Relaxed crystal structures

In5P3Te3 (Pc), relaxed in r2SCAN+rVV10:
{"group": "Pc", "cell": {"a": 7.361, "b": 12.832, "c": 7.353, "beta": 109.27}, "sites": [["In", "2a", 0.512, 0.0947, 0.5187], ["In", "2a", -0.001, 0.2551, 0.5155], ["In", "2a", 0.4887, 0.26, -0.0076], ["In", "2a", 0.0024, 0.4244, -0.0065], ["In", "2a", 0.5, 0.4181, 0.5], ["Te", "2a", 0.3298, 0.0836, 0.1148], ["Te", "2a", 0.9007, 0.0748, 0.6591], ["Te", "2a", 0.8889, 0.2337, 0.111], ["P", "2a", 0.3697, 0.258, 0.6245], ["P", "2a", 0.3729, 0.421, 0.1274], ["P", "2a", 0.8708, 0.4204, 0.6245]]}

Ga5P3Te3 (Pmm2), relaxed in r2SCAN+rVV10:
{"group": "Pmm2", "cell": {"a": 3.973, "b": 12.002, "c": 5.649}, "sites": [["Ga", "1a", 0, 0, 0], ["Ga", "2g", 0, 0.324, 0.0392], ["Ga", "2h", 0.5, 0.1524, 0.4984], ["P", "1c", 0.5, 0, 0.7608], ["P", "2g", 0, 0.1561, 0.2604], ["Te", "1b", 0, 0.5, 0.2984], ["Te", "2h", 0.5, 0.3396, 0.7377]]}

Ga5P3Te3 (Pc), relaxed in r2SCAN+rVV10:
{"group": "Pc", "cell": {"a": 6.877, "b": 12.057, "c": 6.875, "beta": 109.18}, "sites": [["Ga", "2a", 0.512, 0.0996, 0.519], ["Ga", "2a", 0.0041, 0.2621, 0.5181], ["Ga", "2a", 0.49, 0.2644, 0.9903], ["Ga", "2a", 0.0061, 0.4276, 0.9919], ["Ga", "2a", 0.5038, 0.4192, 0.4996], ["Te", "2a", 0.3424, 0.0844, 0.1156], ["Te", "2a", 0.8998, 0.081, 0.6504], ["Te", "2a", 0.8902, 0.2409, 0.1148], ["P", "2a", 0.3722, 0.2613, 0.6251], ["P", "2a", 0.375, 0.4226, 0.1266], ["P", "2a", 0.8741, 0.4223, 0.626]]}
